Relaxed structures: F-43m CdS(110) on R-3m TlBiS2(10-14)

3 cells of CdS(110) on 2 of TlBiS2(10-14), with [1-10] along [1-210]; the film is strained by −0.6% and −1.1% in the plane and +0.9% along its normal. The learned potential PET-MAD placed the film on the substrate, for up to three pairs of terminations. DFT then relaxed up to 6 Å on each side of the interface, with the rest of the substrate held and the rest of the film rigid, and the same atoms of each slab alone.

The interface (16 Bi, 33 Cd, 65 S and 16 Tl atoms), relaxed in r2SCAN+rVV10:
130
Lattice="4.1005 0 0 0 17.4879 0 0 0 60.48" pbc="T T F"
Tl 2.053 3.996 7.875
Tl 2.053 12.74 7.875
S 4.098 6.498 8.086
S 4.098 15.242 8.086
Bi 2.046 8.302 8.196
Bi 2.046 17.046 8.196
S 4.097 1.661 8.259
S 4.097 10.405 8.259
S 2.055 8.417 10.79
S 2.055 17.161 10.79
Bi 0.005 1.71 10.932
Bi 0.005 10.454 10.932
S 2.057 3.604 11.111
Tl 0.007 6.008 11.058
S 2.057 12.348 11.111
Tl 0.007 14.752 11.058
S 0 1.541 13.901
S 0 10.285 13.901
Bi 2.05 3.501 14.046
Tl 2.05 7.873 14.046
Bi 2.05 12.245 14.046
Tl 2.05 16.617 14.046
S 0 5.462 14.192
S 0 14.206 14.192
S 2.05 3.464 16.886
S 2.05 12.207 16.886
Tl 0 1.052 17.032
Bi 0 5.424 17.032
Tl 0 9.796 17.032
Bi 0 14.168 17.032
S 2.05 7.385 17.177
S 2.05 16.128 17.177
S 0 5.387 19.872
S 0 14.131 19.872
Tl 2.05 2.975 20.017
Bi 2.05 7.347 20.017
Tl 2.05 11.719 20.017
Bi 2.05 16.091 20.017
S 0 0.564 20.162
S 0 9.307 20.162
S 2.05 7.309 22.857
S 2.05 16.053 22.857
Bi 0 0.526 23.003
Tl 0 4.898 23.003
Bi 0 9.27 23.003
Tl 0 13.642 23.003
S 2.05 2.486 23.148
S 2.05 11.23 23.148
S 0.003 0.447 25.824
S 0.002 9.228 25.771
Bi 2.053 2.31 25.943
Tl 2.054 6.79 26.038
Bi 2.051 11.159 25.959
Tl 2.053 15.558 26.002
S 0.002 13.091 26.143
S 0.003 4.377 26.233
S 2.056 1.973 28.648
Bi 0.005 3.899 28.893
Tl 0.008 7.899 28.922
Bi 0.004 13.308 28.983
S 2.056 15.327 28.97
S 2.055 11.342 29.079
S 2.057 5.714 29.594
Tl 0.006 0.137 29.838
Cd 2.057 10.261 31.428
S 0.006 8.777 31.571
Cd 2.057 15.421 31.62
S 0.007 2.9 31.674
S 0.007 13.982 31.727
Cd 2.057 4.38 31.846
S 2.058 17.215 33.463
Cd 0.008 1.255 33.598
Cd 0.008 7.32 33.598
S 2.058 11.385 33.729
S 2.058 5.851 33.839
Cd 0.008 12.79 33.94
S 0.009 2.682 35.712
Cd 2.059 15.939 35.691
Cd 2.059 4.2 35.759
S 0.009 8.563 35.812
Cd 2.059 9.984 35.806
S 0.009 14.457 35.811
Cd 0.01 1.293 37.849
S 2.059 5.64 37.848
Cd 0.01 7.123 37.849
S 2.059 11.469 37.848
Cd 0.01 12.952 37.849
S 2.059 17.299 37.848
S 0.009 2.725 39.938
Cd 2.06 4.208 39.939
S 0.009 8.555 39.938
Cd 2.06 10.037 39.939
S 0.009 14.384 39.938
Cd 2.06 15.867 39.939
Cd 0.01 1.293 42.03
S 2.059 5.64 42.028
Cd 0.01 7.123 42.03
S 2.059 11.469 42.028
Cd 0.01 12.952 42.03
S 2.059 17.299 42.028
S 0.009 2.725 44.119
Cd 2.06 4.208 44.12
S 0.009 8.555 44.119
Cd 2.06 10.037 44.12
S 0.009 14.384 44.119
Cd 2.06 15.867 44.12
Cd 0.01 1.293 46.21
S 2.059 5.64 46.209
Cd 0.01 7.123 46.21
S 2.059 11.469 46.209
Cd 0.01 12.952 46.21
S 2.059 17.299 46.209
Cd 2.061 4.162 48.24
Cd 2.061 9.991 48.24
Cd 2.061 15.821 48.24
S 0.01 2.681 48.331
S 0.01 8.511 48.331
S 0.01 14.34 48.331
S 2.062 5.627 50.315
S 2.062 11.456 50.315
S 2.062 17.285 50.315
Cd 0.012 1.273 50.494
Cd 0.012 7.102 50.494
Cd 0.012 12.931 50.494
Cd 2.062 3.772 51.958
Cd 2.062 9.602 51.958
Cd 2.062 15.431 51.958
S 0.013 2.6 52.618
S 0.013 8.429 52.618
S 0.013 14.259 52.618

The strained slab of F-43m CdS(110) alone (33 Cd and 33 S atoms), relaxed in r2SCAN+rVV10:
66
Lattice="4.1005 0 0 0 17.4879 0 0 0 34.56" pbc="T T F"
S 0.013 2.602 6.692
S 0.013 8.431 6.692
S 0.013 14.26 6.692
Cd 2.063 3.775 7.351
Cd 2.063 9.604 7.351
Cd 2.063 15.433 7.351
Cd 0.013 1.275 8.815
Cd 0.013 7.104 8.815
Cd 0.013 12.933 8.815
S 2.062 5.629 8.993
S 2.062 11.458 8.993
S 2.062 17.288 8.993
S 0.011 2.683 10.979
S 0.011 8.512 10.979
S 0.011 14.342 10.979
Cd 2.061 4.163 11.067
Cd 2.061 9.993 11.067
Cd 2.061 15.822 11.067
Cd 0.011 1.296 13.1
S 2.06 5.642 13.099
Cd 0.011 7.125 13.1
S 2.06 11.472 13.099
Cd 0.011 12.954 13.1
S 2.06 17.301 13.099
S 0.01 2.728 15.189
Cd 2.061 4.21 15.19
S 0.01 8.557 15.189
Cd 2.061 10.039 15.19
S 0.01 14.386 15.189
Cd 2.061 15.869 15.19
Cd 0.011 1.296 17.281
S 2.06 5.642 17.279
Cd 0.011 7.125 17.281
S 2.06 11.472 17.279
Cd 0.011 12.954 17.281
S 2.06 17.301 17.279
S 0.01 2.728 19.369
Cd 2.061 4.21 19.371
S 0.01 8.557 19.369
Cd 2.061 10.039 19.371
S 0.01 14.386 19.369
Cd 2.061 15.869 19.371
Cd 0.011 1.296 21.461
S 2.06 5.642 21.46
Cd 0.011 7.125 21.461
S 2.06 11.472 21.46
Cd 0.011 12.954 21.461
S 2.06 17.301 21.46
Cd 2.062 4.164 23.491
Cd 2.062 9.993 23.491
Cd 2.062 15.823 23.491
S 0.011 2.684 23.582
S 0.011 8.513 23.582
S 0.011 14.342 23.582
S 2.062 5.629 25.566
S 2.062 11.458 25.566
S 2.062 17.288 25.566
Cd 0.013 1.275 25.745
Cd 0.013 7.104 25.745
Cd 0.013 12.933 25.745
Cd 2.063 3.775 27.208
Cd 2.063 9.604 27.208
Cd 2.063 15.433 27.208
S 0.013 2.602 27.868
S 0.013 8.431 27.868
S 0.013 14.261 27.868
